Relaxed structures from a DFT study of the gas-phase insertion RhCl(PF3)2 + SiH2 → Rh(SiH2Cl)(PF3)2

They can include metastable forms and fragments. Learned potentials proposed many of the starting structures.

A free molecule (1 Cl, 6 F, 2 H, 2 P, 1 Rh and 1 Si atoms, singlet), relaxed in ωB97X-D3(BJ):
13
pbc="F F F"
Rh -0.527 -0.871 0.28
F 1.367 -0.248 2.964
P 1.246 -0.886 1.538
F 1.877 -2.286 1.859
F 2.516 -0.213 0.923
F 0.233 0.016 -2.675
P -0.901 -0.678 -1.853
F -0.987 -2.009 -2.679
F -2.103 0.078 -2.513
Si -0.479 1.367 0.386
H -0.662 2.124 -0.875
H 0.628 2.001 1.142
Cl -2.206 1.603 1.504

The reactants' complex (1 Cl, 6 F, 2 H, 2 P, 1 Rh and 1 Si atoms, singlet), relaxed in ωB97X-D3(BJ):
13
pbc="F F F"
Rh 0.25 0.053 0.516
Cl 1.639 1.217 2.052
F -0.4 2.025 -1.951
P -0.68 1.758 -0.443
F -0.381 3.179 0.114
F -2.234 1.836 -0.483
F 0.064 -2.422 -1.434
P -0.778 -1.348 -0.687
F -1.662 -0.875 -1.884
F -1.806 -2.296 -0.006
Si 2.257 -0.938 2.103
H 0.762 -1.372 1.34
H 2.969 -0.816 0.761
